Relaxed structures from a DFT study of gaseous SiMe(NMe2)3; name: tris(dimethylamino)(methyl)silane

They can include metastable forms and fragments. An ion may have rearranged or come apart. Learned potentials proposed many of the starting structures.

The neutral form of SiMe(NMe2)3 (7 C, 21 H, 3 N and 1 Si atoms, singlet), relaxed in ωB97X-D3(BJ):
32
pbc="F F F"
Si -0.476 -0.221 -0.129
C -2.123 -0.987 -0.574
H -2.373 -1.818 0.104
H -2.113 -1.386 -1.6
H -2.936 -0.248 -0.511
C 0.665 -2.701 0.338
N 0.766 -1.405 -0.299
C 2.104 -1.084 -0.744
H 0.969 -3.511 -0.352
H 1.307 -2.776 1.239
H -0.369 -2.9 0.653
H 2.467 -1.825 -1.481
H 2.834 -1.067 0.091
H 2.118 -0.095 -1.224
C -0.238 0.961 -2.622
N -0.163 1.106 -1.184
C 0.536 2.299 -0.76
H -0.768 1.815 -3.084
H 0.766 0.902 -3.09
H -0.782 0.044 -2.892
H 1.585 2.325 -1.122
H 0.036 3.21 -1.143
H 0.556 2.36 0.337
C -1.59 1.201 1.97
N -0.53 0.333 1.503
C 0.616 0.297 2.385
H -1.256 2.254 2.072
H -1.966 0.877 2.959
H -2.438 1.19 1.269
H 1.079 1.297 2.517
H 0.332 -0.067 3.391
H 1.383 -0.38 1.984

The cation of SiMe(NMe2)3 (7 C, 21 H, 3 N and 1 Si atoms, charge +1, doublet), relaxed in ωB97X-D3(BJ):
32
pbc="F F F"
Si -0.548 0.032 -0.283
C -2.32 -0.361 -0.602
H -2.787 -1.095 0.068
H -2.416 -0.733 -1.635
H -2.902 0.574 -0.542
C -0.106 -2.687 0.277
N 0.434 -1.425 -0.199
C 1.885 -1.358 -0.202
H 0.303 -3.512 -0.329
H 0.186 -2.868 1.327
H -1.199 -2.702 0.198
H 2.285 -2.157 -0.848
H 2.287 -1.519 0.815
H 2.224 -0.387 -0.579
C 0.659 0.767 -2.632
N 0.205 1.147 -1.298
C 0 2.583 -1.129
H -0.043 1.11 -3.413
H 1.648 1.206 -2.845
H 0.748 -0.327 -2.717
H 0.95 3.128 -1.254
H -0.721 2.979 -1.866
H -0.389 2.806 -0.124
C -1.096 -0.021 2.472
N -0.278 0.498 1.39
C 0.983 1.077 1.818
H -1.279 0.778 3.209
H -0.578 -0.846 2.995
H -2.061 -0.381 2.098
H 0.786 1.911 2.512
H 1.594 0.331 2.359
H 1.546 1.454 0.957
